Relaxed structures from a DFT study of an interstitial O2 molecule in amorphous In-Ga-Zn oxide (In:Ga:Zn = 10:1:1)

They can include metastable forms and reference structures, such as a clean host or a free molecule. Learned potentials proposed many of the starting structures, and made any amorphous part.

A periodic cell (Ga6In60O107Zn6, net moment 2 μB), relaxed in r2SCAN:
179
Lattice="13.4252 0 0 0 13.4252 0 0 0 13.4252" pbc="T T T"
O 6.957 5.735 0.047
O 6.221 10.382 0.026
O 11.411 12.434 0.14
O 5.761 0.316 0.222
In 10.39 3.285 0.179
O 12.364 3.891 0.316
O 4.991 7.88 0.322
In 0.42 2.369 0.56
O 1.82 0.461 0.684
O 0.678 6.201 0.662
O 9.856 1.396 0.805
In 9.032 6.059 0.766
O 2.771 9.222 0.768
In 2.484 7.131 0.992
O 10.992 6.876 1.121
In 3.879 13.232 1.151
In 6.12 2.281 1.256
O 0.888 11.179 1.44
In 7.226 12.755 1.468
O 3.819 5.527 1.57
O 4.121 1.96 1.677
O 10.419 9.707 1.742
In 12.322 10.622 1.671
In 2.991 3.652 1.838
O 9.431 4.246 1.8
In 5.835 5.988 1.785
In 12.755 5.192 1.891
In 11.05 0.213 1.985
In 5.598 9.925 2.046
O 12.926 1.306 2.155
O 0.986 3.673 2.254
O 5.455 12.04 2.377
O 7.225 1.176 2.583
O 6.216 4.017 2.556
O 8.983 12.456 2.6
In 0.868 13.087 2.619
O 7.923 6.337 2.677
In 2.196 10.013 2.7
O 2.805 12.218 2.805
O 5.613 7.772 2.851
In 11.13 7.92 2.948
O 7.468 9.688 2.903
O 2.247 7.712 2.995
O 12.251 12.261 2.977
O 12.819 9.117 3.099
In 8.157 4.305 3.403
In 9.303 10.512 3.399
O 12.561 6.446 3.54
Ga 7.577 7.948 3.551
O 4.185 9.897 3.624
O 11.897 3.824 3.691
O 1.704 1.155 3.917
In 0.185 2.575 3.945
In 8.529 0.651 4.037
O 10.587 0.924 4.042
O 9.477 8.381 4.135
O 3.488 3.408 4.33
Zn 5.247 4.106 4.278
In 3.903 7.847 4.328
In 0.585 7.907 4.422
In 4.114 12.02 4.397
O 1.695 9.674 4.701
O 8.734 2.813 4.842
Zn 10.727 2.754 4.765
O 4.65 0.66 4.924
Ga 3.131 1.687 4.948
O 4.501 5.826 4.932
O 10.254 11.382 4.997
O 0.815 4.218 5.133
In 11.708 12.841 5.098
O 6.884 4.634 5.253
In 12.439 5.24 5.311
O 7.113 7.678 5.315
O 0.235 12.354 5.255
In 2.605 5.03 5.605
O 2.259 7.125 5.667
O 12.649 1.428 5.842
O 7.954 13.277 5.822
O 5.405 11.5 5.931
O 13.098 7.03 6.131
O 8.066 10.029 6.074
O 2.717 12.195 6.199
In 6.119 9.591 6.347
In 1.046 10.709 6.323
In 6.033 0.266 6.443
Ga 7.787 3.442 6.368
O 11.112 3.98 6.416
In 5.931 6.31 6.437
O 4.609 8.177 6.382
In 8.931 8.194 6.412
O 10.494 6.872 6.465
O 2.258 1.823 6.593
In 9.065 11.669 6.698
In 0.961 0.219 6.755
O 12.723 9.645 6.906
O 6.703 2.2 7.178
Ga 11.913 8.032 7.203
O 10.881 12.462 7.477
In 12.171 2.544 7.559
O 8.571 4.556 7.58
In 2.744 7.86 7.557
O 2.685 5.103 7.72
In 3.914 11.379 7.726
O 0.092 4.104 7.896
O 7.099 7.5 7.926
O 2.349 9.878 7.945
In 10.468 5.422 7.956
O 10.233 9.163 7.984
O 0.395 12.032 8.039
Zn 11.997 10.989 8.099
O 5.684 4.936 8.178
O 5.256 13.023 8.229
In 1.889 3.036 8.302
O 5.658 10.179 8.369
O 8.341 11.973 8.664
O 0.29 1.537 8.775
O 12.172 7.002 8.767
O 10.755 1.711 8.897
O 3.775 2.435 8.915
In 5.888 2.88 9.017
In 0.484 5.672 9.077
In 7.573 5.713 9.066
O 4.122 7.335 9.221
Zn 6.522 11.81 9.205
In 9.854 13.243 9.199
O 1.447 7.505 9.305
In 3.927 5.225 9.445
O 10.988 4.283 9.631
O 9.424 6.6 9.615
In 5.936 8.474 9.571
O 3.092 12.071 9.575
In 1.263 11.109 9.707
In 3.99 0.49 9.759
In 9.683 8.777 9.942
O 12.573 10.288 9.925
O 7.623 3.775 10.125
O 5.829 1.279 10.306
In 9.51 2.878 10.275
O 2 4.425 10.289
In 13.087 8.266 10.433
In 12.425 1.403 10.462
O 6.51 6.436 10.72
O 7.67 9.072 10.676
O 11.317 12.991 10.718
O 8.741 0.861 10.763
In 2.962 8.117 10.855
O 4.765 4.038 10.965
O 4.569 9.464 11.038
In 10.966 5.824 11.059
O 13.126 6.046 11.08
O 6.268 11.86 11.148
O 1.413 9.456 11.192
O 11.151 7.916 11.304
O 2.979 1.099 11.46
Zn 3.152 3.022 11.524
O 9.936 10.303 11.645
O 10.877 2.235 11.748
O 0.786 12.064 11.693
In 11.988 11.302 11.792
In 6.89 0.612 11.878
In 6.591 4.425 11.904
Zn 7.531 7.405 11.959
O 0.207 1.456 12.095
In 7.91 10.691 12.118
Ga 4.936 10.923 12.135
Ga 1.594 0.229 12.266
In 1.204 5.24 12.291
O 2.741 6.695 12.293
O 9.66 4.914 12.405
In 10.06 0.263 12.461
O 5.237 7.66 12.574
O 7.07 2.641 12.876
O 3.51 11.763 12.937
In 1.675 10.56 13.008
O 8.254 12.616 12.986
O 12.547 9.748 13.109
O 2.13 3.537 13.152
In 10.662 8.707 13.233
O 8.702 7.967 13.262

A periodic cell (Ga6In60O107Zn6, net moment 2 μB), relaxed in HSE06:
179
Lattice="13.4252 0 0 0 13.4252 0 0 0 13.4252" pbc="T T T"
O 6.226 10.329 0.013
O 6.95 5.697 0.082
O 11.396 12.447 0.145
O 5.767 0.339 0.24
In 10.351 3.277 0.2
O 12.305 3.919 0.326
O 5.012 7.886 0.28
In 0.371 2.438 0.468
O 0.709 6.24 0.543
O 1.9 0.474 0.649
O 9.87 1.386 0.826
In 9.023 6.036 0.774
O 2.768 9.231 0.78
In 2.491 7.164 0.966
O 11.003 6.854 1.142
In 3.913 13.218 1.139
In 6.15 2.306 1.275
O 0.911 11.19 1.426
In 3.016 3.699 1.462
O 3.855 5.558 1.46
In 7.229 12.77 1.482
O 4.14 2.04 1.636
In 12.73 5.343 1.743
In 12.359 10.607 1.702
O 9.394 4.233 1.801
In 5.865 5.955 1.84
O 10.444 9.711 1.756
In 11.138 0.231 1.949
O 12.999 1.336 2.067
O 1.065 3.754 2.084
In 5.632 9.92 2.053
O 5.47 12.019 2.338
In 0.942 13.147 2.546
O 7.224 1.183 2.594
O 6.228 4.004 2.627
O 8.958 12.442 2.606
O 7.953 6.324 2.707
In 2.212 10.032 2.699
O 5.64 7.763 2.832
O 2.838 12.243 2.792
O 7.478 9.676 2.922
O 2.267 7.691 2.984
In 11.121 7.911 2.968
O 12.353 12.29 2.965
O 12.817 9.064 3.063
In 9.305 10.517 3.383
In 8.192 4.296 3.456
O 12.557 6.406 3.492
Ga 7.616 7.941 3.568
O 4.185 9.877 3.598
In 0.326 2.71 3.754
O 11.947 3.728 3.755
O 10.621 0.885 3.948
O 1.695 1.207 3.931
In 8.574 0.675 4.003
O 9.491 8.403 4.13
In 3.934 7.827 4.298
Zn 5.256 4.002 4.352
In 0.609 7.894 4.39
In 4.132 11.978 4.407
O 1.586 9.713 4.647
Zn 10.873 2.616 4.912
O 8.825 2.814 4.877
O 3.629 3.295 4.927
O 4.549 5.83 4.87
O 4.586 0.592 4.995
O 10.236 11.391 4.991
In 11.682 12.825 5.038
O 0.908 4.259 5.051
Ga 3.041 1.569 5.159
O 6.935 4.619 5.274
In 12.497 5.188 5.264
O 7.151 7.7 5.332
O 0.178 12.47 5.43
In 2.673 5.053 5.635
O 2.296 7.149 5.666
O 7.986 13.337 5.789
O 5.533 11.517 5.864
O 12.262 1.424 6.104
O 13.1 7.001 6.055
O 2.8 11.974 6.099
O 8.082 10.047 6.152
O 4.644 8.178 6.348
In 6.128 9.611 6.325
In 1.047 10.767 6.316
In 6.06 0.245 6.419
Ga 7.833 3.424 6.388
In 5.969 6.308 6.396
O 11.127 4.116 6.459
O 10.485 6.965 6.484
In 8.931 8.247 6.481
In 9.044 11.73 6.691
O 2.082 1.597 6.757
O 12.745 9.637 6.886
In 0.501 0.317 7.039
Ga 11.968 8.019 7.15
O 6.731 2.19 7.193
In 2.779 7.908 7.533
O 8.586 4.559 7.606
O 10.829 12.386 7.585
O 2.659 5.127 7.73
In 3.9 11.36 7.713
In 12.004 2.714 7.752
O 0.121 4.103 7.872
O 7.113 7.486 7.936
In 10.446 5.509 7.955
O 2.325 9.874 7.969
O 5.691 4.938 8.149
O 10.252 9.208 8.066
Zn 11.923 10.876 8.137
O 0.343 11.98 8.127
O 5.216 13.02 8.185
In 1.874 3.035 8.268
O 5.633 10.173 8.345
O 8.247 12.072 8.617
O 12.202 7.001 8.718
O 0.149 1.592 8.866
O 3.748 2.458 8.917
O 10.647 1.693 8.977
In 5.883 2.873 9.003
In 0.527 5.701 8.998
In 7.568 5.699 9.064
O 4.14 7.35 9.192
Zn 6.467 11.819 9.201
In 9.795 13.218 9.241
O 1.46 7.524 9.291
In 3.949 5.25 9.394
O 3.075 12.063 9.546
O 10.972 4.264 9.585
O 9.429 6.595 9.636
In 5.953 8.485 9.551
In 3.96 0.48 9.695
In 1.265 11.078 9.733
In 9.71 8.774 9.985
O 12.561 10.247 9.983
O 7.602 3.766 10.134
O 2.016 4.465 10.236
O 5.782 1.27 10.294
In 9.466 2.876 10.314
In 13.088 8.243 10.415
In 12.336 1.355 10.533
O 6.544 6.415 10.727
O 7.681 9.064 10.676
O 8.7 0.852 10.826
In 2.975 8.15 10.807
O 11.249 12.96 10.768
O 4.769 4.066 10.914
In 10.979 5.793 11.044
O 13.129 6.032 11.008
O 4.592 9.448 11.017
O 1.421 9.45 11.209
O 6.27 11.847 11.153
Zn 3.14 3.006 11.34
O 11.168 7.881 11.324
O 2.918 1.092 11.366
O 9.919 10.275 11.686
O 0.789 12.051 11.708
O 10.832 2.236 11.778
In 11.982 11.288 11.821
In 6.841 0.618 11.876
In 6.562 4.443 11.901
Zn 7.6 7.401 11.92
O 0.167 1.406 12.116
In 7.899 10.691 12.124
Ga 4.95 10.889 12.128
In 1.27 5.316 12.168
Ga 1.594 0.225 12.255
O 2.782 6.746 12.256
O 9.681 4.909 12.404
In 10.003 0.242 12.498
O 5.266 7.602 12.578
O 7.018 2.658 12.868
O 3.539 11.745 12.926
O 2.087 3.543 12.969
In 1.706 10.568 13.009
O 8.217 12.599 13.005
O 12.521 9.755 13.144
O 8.74 7.918 13.267
In 10.671 8.702 13.25

A periodic cell (Ga6In60O107Zn6, charge -1, net moment 1 μB), relaxed in r2SCAN:
179
Lattice="13.4252 0 0 0 13.4252 0 0 0 13.4252" pbc="T T T"
O 4.864 7.29 0.021
O 7.039 5.683 0.06
O 5.75 8.275 0.117
O 6.402 10.695 0.074
O 11.446 12.434 0.111
O 5.767 0.295 0.185
In 10.476 3.287 0.183
O 12.451 3.911 0.286
In 0.451 2.333 0.564
O 1.841 0.423 0.681
In 9.088 6.035 0.741
O 0.781 6.216 0.712
O 9.925 1.406 0.795
O 2.923 9.238 0.788
In 2.65 7.113 0.971
O 11.059 6.841 1.124
In 3.902 13.196 1.162
In 6.138 2.226 1.253
O 0.925 11.122 1.432
In 7.189 12.61 1.376
O 4.141 1.899 1.704
O 3.826 5.43 1.676
In 5.839 5.941 1.738
O 10.445 9.676 1.738
In 12.362 10.565 1.677
O 9.49 4.234 1.798
In 3 3.576 1.908
In 12.819 5.21 1.883
In 5.564 9.796 1.944
In 11.069 0.164 1.96
O 12.941 1.27 2.148
O 0.987 3.635 2.267
O 5.416 11.963 2.363
O 7.204 1.051 2.535
O 6.257 3.97 2.55
O 8.974 12.39 2.526
In 0.884 13.051 2.62
O 7.957 6.317 2.663
In 2.245 9.977 2.708
O 2.805 12.184 2.823
O 5.607 7.671 2.882
O 7.435 9.632 2.876
O 2.276 7.697 2.981
In 11.132 7.886 2.954
O 12.275 12.22 2.962
O 12.817 9.085 3.127
In 8.19 4.303 3.387
In 9.279 10.467 3.361
Ga 7.549 7.903 3.548
O 12.575 6.42 3.553
O 4.229 9.841 3.623
O 11.908 3.795 3.701
O 1.72 1.139 3.901
In 8.529 0.586 3.97
O 10.585 0.878 4.014
In 0.187 2.545 3.953
O 9.476 8.367 4.132
O 3.511 3.376 4.324
Zn 5.268 4.107 4.258
In 3.926 7.797 4.335
In 4.193 11.97 4.349
In 0.611 7.876 4.418
Zn 10.725 2.717 4.741
O 1.705 9.649 4.701
O 8.741 2.79 4.819
O 4.672 0.629 4.908
Ga 3.15 1.651 4.939
O 4.512 5.78 4.989
O 10.229 11.375 4.955
O 0.832 4.198 5.131
In 11.71 12.806 5.085
O 6.911 4.635 5.243
In 12.451 5.216 5.317
O 7.132 7.656 5.332
O 0.239 12.339 5.253
In 2.617 5.001 5.627
O 2.273 7.101 5.675
O 12.654 1.413 5.823
O 7.963 13.268 5.789
O 5.425 11.47 5.936
O 13.114 7.009 6.134
O 8.073 10.013 6.101
O 2.73 12.184 6.183
In 1.066 10.694 6.317
In 6.055 0.275 6.428
Ga 7.814 3.443 6.354
O 11.11 3.963 6.413
O 4.622 8.144 6.395
In 8.957 8.187 6.409
In 6.13 9.556 6.371
In 5.959 6.287 6.465
O 10.515 6.86 6.458
O 2.268 1.815 6.577
In 9.074 11.667 6.676
In 0.982 0.2 6.75
O 12.74 9.63 6.905
O 6.721 2.208 7.166
Ga 11.937 8.012 7.215
In 12.201 2.541 7.54
O 10.905 12.44 7.45
O 8.546 4.573 7.591
In 2.759 7.842 7.574
O 2.706 5.103 7.742
In 3.931 11.376 7.703
O 0.124 4.092 7.888
In 10.456 5.408 7.944
O 2.367 9.868 7.943
O 7.115 7.506 7.952
O 10.258 9.135 8
O 0.418 12.018 8.04
Zn 12.025 10.972 8.106
O 5.695 4.955 8.223
O 5.275 13.021 8.203
In 1.921 3.022 8.311
O 5.661 10.165 8.386
O 8.367 11.993 8.644
O 0.324 1.52 8.754
O 12.203 6.983 8.775
O 10.797 1.715 8.883
O 3.81 2.408 8.88
In 5.908 2.901 9.008
In 0.508 5.652 9.091
In 7.571 5.749 9.135
O 4.141 7.353 9.239
Zn 6.544 11.807 9.163
In 9.889 13.256 9.174
O 1.479 7.483 9.328
In 3.927 5.248 9.489
O 11.017 4.281 9.612
O 9.452 6.583 9.602
In 5.97 8.477 9.623
O 3.128 12.061 9.565
In 1.306 11.086 9.704
In 4.033 0.481 9.754
O 12.639 10.272 9.925
In 9.685 8.741 9.961
O 7.642 3.803 10.144
O 5.869 1.287 10.276
In 9.544 2.9 10.28
O 2.009 4.373 10.29
In 12.468 1.393 10.442
In 13.141 8.248 10.442
O 8.783 0.904 10.719
O 7.703 9.102 10.706
O 11.358 12.981 10.689
O 6.474 6.504 10.79
In 3.054 8.114 10.921
O 4.773 4.023 10.966
In 10.992 5.824 11.043
O 13.147 6.019 11.093
O 6.3 11.899 11.092
O 1.485 9.441 11.21
O 4.688 9.411 11.169
O 11.194 7.909 11.29
O 3 1.09 11.443
Zn 3.153 3.016 11.535
O 10 10.311 11.614
O 10.938 2.238 11.732
O 0.834 12.035 11.698
In 12.037 11.292 11.787
In 6.929 0.652 11.861
In 6.59 4.442 11.909
In 7.992 10.781 12.028
O 0.234 1.427 12.09
Zn 7.247 7.544 12.211
Ga 5.033 10.956 12.15
Ga 1.628 0.208 12.259
In 1.183 5.206 12.343
O 2.717 6.635 12.253
In 10.121 0.292 12.432
O 9.728 4.87 12.389
O 7.059 2.643 12.869
O 3.567 11.764 12.919
O 8.319 12.693 12.912
In 1.771 10.542 13.018
O 12.565 9.724 13.106
O 2.148 3.505 13.173
O 8.776 7.913 13.239
In 10.689 8.691 13.222

A periodic cell (Ga6In60O107Zn6, charge -1, net moment 1 μB), relaxed in HSE06:
179
Lattice="13.4252 0 0 0 13.4252 0 0 0 13.4252" pbc="T T T"
O 7.03 5.689 0.073
O 4.868 7.348 0.054
O 6.426 10.695 0.08
O 11.425 12.476 0.075
O 5.761 0.306 0.186
In 10.463 3.303 0.184
O 5.753 8.294 0.169
O 12.43 3.89 0.332
In 0.428 2.335 0.541
O 1.873 0.427 0.664
In 9.09 6.042 0.748
O 0.807 6.162 0.707
O 9.948 1.419 0.789
O 2.825 9.21 0.778
In 2.639 7.11 0.973
O 11.048 6.862 1.131
In 3.918 13.184 1.157
In 6.138 2.237 1.261
O 0.931 11.133 1.433
In 7.187 12.627 1.358
O 3.849 5.432 1.632
O 4.144 1.925 1.693
In 3.002 3.596 1.722
O 10.47 9.681 1.748
In 12.391 10.54 1.702
O 9.47 4.238 1.793
In 5.857 5.944 1.764
In 11.108 0.175 1.923
In 12.854 5.187 1.889
In 5.619 9.819 1.982
O 12.977 1.26 2.127
O 1.034 3.607 2.241
O 5.435 11.964 2.36
O 7.22 1.065 2.513
O 8.95 12.381 2.505
O 6.261 3.976 2.566
In 0.915 13.065 2.579
O 7.98 6.315 2.683
In 2.249 9.97 2.696
O 2.822 12.19 2.812
O 5.638 7.663 2.911
O 7.462 9.619 2.91
O 12.295 12.228 2.937
O 2.3 7.67 2.993
In 11.143 7.872 2.957
O 12.829 9.049 3.119
In 9.298 10.474 3.334
In 8.194 4.302 3.393
O 12.583 6.393 3.535
Ga 7.574 7.892 3.579
O 4.219 9.833 3.587
O 11.955 3.761 3.709
In 8.54 0.576 3.933
In 0.24 2.554 3.942
O 10.585 0.867 3.969
O 1.706 1.108 3.951
O 9.509 8.383 4.14
Zn 5.27 4.091 4.278
In 3.941 7.794 4.337
In 0.633 7.856 4.405
In 4.171 11.95 4.365
O 3.554 3.345 4.517
Zn 10.758 2.691 4.749
O 1.68 9.65 4.674
O 8.768 2.805 4.821
O 4.649 0.587 4.938
O 10.191 11.41 4.937
Ga 3.136 1.619 5.003
O 4.534 5.797 4.986
In 11.696 12.804 5.039
O 0.866 4.199 5.126
O 6.927 4.634 5.25
In 12.486 5.194 5.305
O 0.186 12.311 5.303
O 7.184 7.658 5.367
In 2.651 4.999 5.642
O 2.288 7.099 5.699
O 7.935 13.282 5.738
O 12.607 1.414 5.838
O 5.408 11.432 5.936
O 13.1 7.004 6.089
O 8.076 10.024 6.185
O 2.709 12.139 6.159
In 1.058 10.672 6.313
In 6.054 0.279 6.426
Ga 7.821 3.441 6.355
O 11.137 3.989 6.42
O 4.64 8.149 6.381
In 9 8.227 6.405
In 6.142 9.55 6.42
In 5.981 6.29 6.458
O 10.511 6.874 6.487
O 2.236 1.732 6.638
In 9.048 11.719 6.661
In 0.918 0.172 6.767
O 12.745 9.614 6.915
O 6.724 2.207 7.169
Ga 11.955 7.994 7.21
O 10.87 12.421 7.474
In 12.193 2.55 7.553
O 8.547 4.559 7.606
In 2.781 7.86 7.576
O 2.713 5.057 7.741
In 3.915 11.376 7.685
O 0.13 4.084 7.909
In 10.439 5.407 7.938
O 2.366 9.864 7.928
O 7.073 7.495 7.981
O 10.27 9.131 8.036
Zn 12.006 10.953 8.106
O 0.411 12 8.053
O 5.703 4.946 8.219
O 5.249 13.021 8.177
In 1.91 3.007 8.304
O 5.635 10.163 8.408
O 8.316 12.093 8.6
O 0.283 1.533 8.783
O 12.229 6.984 8.768
O 10.774 1.728 8.877
O 3.796 2.419 8.903
In 5.908 2.9 9.009
In 0.515 5.649 9.093
In 7.566 5.749 9.14
O 4.133 7.347 9.245
Zn 6.517 11.816 9.163
In 9.873 13.273 9.172
O 1.482 7.477 9.317
In 3.932 5.243 9.459
O 3.107 12.074 9.531
O 10.993 4.299 9.608
O 9.446 6.585 9.602
In 5.966 8.473 9.637
In 4.02 0.48 9.729
In 1.298 11.095 9.711
O 12.638 10.279 9.947
In 9.677 8.731 9.976
O 7.637 3.809 10.156
O 5.855 1.276 10.261
In 9.537 2.908 10.265
O 2.013 4.399 10.286
In 13.136 8.253 10.405
In 12.441 1.39 10.453
O 8.771 0.928 10.724
O 7.7 9.109 10.711
O 11.331 12.989 10.686
O 6.492 6.503 10.803
O 4.774 4.045 10.949
In 3.043 8.118 10.914
In 10.99 5.833 11.035
O 13.144 6.016 11.083
O 6.296 11.886 11.098
O 1.484 9.447 11.194
O 4.689 9.389 11.183
O 11.204 7.913 11.287
O 2.982 1.083 11.409
Zn 3.15 3.01 11.466
O 9.984 10.309 11.62
O 10.923 2.257 11.722
O 0.84 12.036 11.702
In 12.007 11.299 11.791
In 6.91 0.675 11.857
In 6.574 4.466 11.908
In 7.992 10.8 12.024
O 0.217 1.415 12.093
Zn 7.253 7.556 12.223
Ga 5.047 10.934 12.162
Ga 1.623 0.214 12.25
In 1.208 5.235 12.303
O 2.717 6.662 12.258
In 10.098 0.319 12.424
O 9.756 4.897 12.407
O 6.999 2.66 12.863
O 3.584 11.728 12.94
O 8.298 12.72 12.892
In 1.76 10.549 13.008
O 2.126 3.501 13.113
O 12.537 9.754 13.123
O 8.794 7.905 13.237
In 10.695 8.687 13.229

A periodic cell (Ga6In60O107Zn6, charge -2), relaxed in r2SCAN:
179
Lattice="13.4252 0 0 0 13.4252 0 0 0 13.4252" pbc="T T T"
O 6.978 5.735 0.054
O 6.412 10.643 0.089
O 11.473 12.425 0.126
O 5.777 0.295 0.193
In 10.475 3.293 0.191
O 12.456 3.874 0.318
In 0.48 2.312 0.581
O 1.841 0.419 0.681
In 9.054 6.066 0.688
O 0.78 6.19 0.706
O 2.653 9.151 0.722
O 9.935 1.404 0.815
O 5.114 7.964 0.824
In 2.654 7.062 1.038
O 11.016 6.886 1.067
In 3.905 13.19 1.165
In 6.138 2.255 1.265
In 7.196 12.616 1.388
O 0.898 11.17 1.459
O 4.15 1.889 1.712
O 3.85 5.428 1.699
O 10.43 9.693 1.718
In 12.345 10.581 1.672
O 9.463 4.258 1.764
In 5.829 6.07 1.759
In 12.858 5.168 1.9
In 11.085 0.175 1.98
In 3.023 3.575 1.961
In 5.595 9.771 1.975
O 12.958 1.263 2.173
O 1.001 3.624 2.292
O 5.439 11.947 2.373
O 7.211 1.068 2.53
O 6.239 4.022 2.541
O 8.016 6.362 2.646
O 8.966 12.39 2.556
In 2.223 9.953 2.676
In 0.888 13.042 2.66
O 2.818 12.181 2.817
In 11.131 7.885 2.913
O 7.44 9.596 2.929
O 2.284 7.654 3.039
O 12.256 12.218 2.987
O 12.824 9.073 3.095
O 5.669 7.54 3.24
In 8.171 4.341 3.363
In 9.283 10.467 3.383
O 12.554 6.414 3.529
Ga 7.569 7.874 3.637
O 4.197 9.819 3.586
O 11.91 3.78 3.702
O 1.74 1.146 3.904
In 8.533 0.612 3.968
O 10.591 0.89 4.035
In 0.201 2.542 3.985
O 9.525 8.39 4.147
O 3.498 3.393 4.307
Zn 5.243 4.183 4.252
In 4.2 11.964 4.338
In 3.903 7.804 4.432
In 0.606 7.877 4.431
O 1.684 9.664 4.674
Zn 10.71 2.728 4.752
O 8.731 2.82 4.799
O 4.68 0.638 4.907
Ga 3.166 1.671 4.942
O 10.25 11.39 4.966
O 0.816 4.229 5.137
O 4.467 5.75 5.137
In 11.734 12.814 5.1
O 6.914 4.676 5.226
O 0.269 12.344 5.247
In 12.407 5.219 5.302
O 7.246 7.642 5.445
In 2.575 5.031 5.716
O 12.678 1.398 5.833
O 2.275 7.153 5.768
O 7.981 13.311 5.797
O 5.457 11.472 5.897
O 13.132 6.974 6.118
O 8.125 10.043 6.083
O 2.757 12.182 6.171
Ga 7.806 3.479 6.338
In 1.087 10.687 6.317
In 6.064 0.302 6.425
O 11.111 3.938 6.425
O 10.548 6.839 6.434
In 9.056 8.236 6.41
In 6.185 9.564 6.356
In 5.98 6.302 6.508
O 4.657 8.168 6.465
O 2.268 1.828 6.576
In 9.088 11.713 6.676
In 1.018 0.182 6.777
O 12.771 9.585 6.914
O 6.711 2.247 7.153
Ga 11.984 7.958 7.24
In 12.213 2.518 7.548
O 10.935 12.42 7.474
O 8.54 4.608 7.579
In 2.779 7.868 7.693
In 3.976 11.392 7.692
O 2.691 5.104 7.831
O 0.146 4.04 7.907
O 2.401 9.905 7.936
In 10.467 5.409 7.959
O 7.095 7.517 8.017
O 10.301 9.118 8.029
O 0.433 11.982 8.035
Zn 12.052 10.93 8.117
O 5.317 13.031 8.203
O 5.67 4.978 8.262
O 5.726 10.214 8.333
In 1.943 3.003 8.353
O 8.381 12.021 8.64
O 12.128 6.842 8.748
O 0.341 1.486 8.767
O 10.813 1.704 8.9
O 3.825 2.378 8.875
In 5.898 2.931 9.011
In 0.508 5.632 9.07
In 7.573 5.753 9.157
O 1.354 7.485 9.214
Zn 6.568 11.817 9.198
In 9.911 13.249 9.192
O 4.085 7.416 9.423
O 3.097 12.136 9.494
O 11.016 4.258 9.63
In 3.924 5.317 9.587
O 9.453 6.574 9.623
In 5.971 8.523 9.582
In 1.376 11.013 9.684
In 4.075 0.484 9.769
O 12.706 10.239 9.944
In 9.675 8.712 9.979
O 7.656 3.792 10.146
O 5.904 1.309 10.277
In 9.553 2.895 10.312
O 2.017 4.352 10.346
In 12.483 1.387 10.454
In 13.241 8.226 10.51
O 8.806 0.893 10.75
O 7.699 9.155 10.657
O 11.373 12.974 10.705
O 6.46 6.458 10.789
O 4.669 9.746 10.881
O 4.777 4 10.98
In 11.021 5.829 11.031
O 13.183 6.019 11.106
O 6.35 11.971 11.131
O 1.607 9.367 11.213
O 11.238 7.915 11.279
In 3.395 8.208 11.379
O 3.053 1.068 11.481
Zn 3.177 2.997 11.579
O 10.019 10.304 11.628
O 0.848 12.034 11.668
O 10.956 2.221 11.757
In 12.046 11.281 11.77
In 6.948 0.654 11.873
In 6.598 4.453 11.907
O 0.268 1.431 12.086
In 8.001 10.752 12.053
Ga 5.066 11.003 12.175
Ga 1.651 0.199 12.258
In 1.236 5.195 12.341
O 2.863 6.529 12.346
Zn 7.045 7.568 12.294
O 9.738 4.867 12.373
In 10.135 0.278 12.458
O 5.232 8.205 12.811
O 7.073 2.657 12.883
O 8.342 12.669 12.945
In 1.659 10.55 13.009
O 3.565 11.715 12.98
O 8.717 7.935 13.143
O 12.597 9.732 13.096
O 2.171 3.489 13.212
In 10.665 8.698 13.199
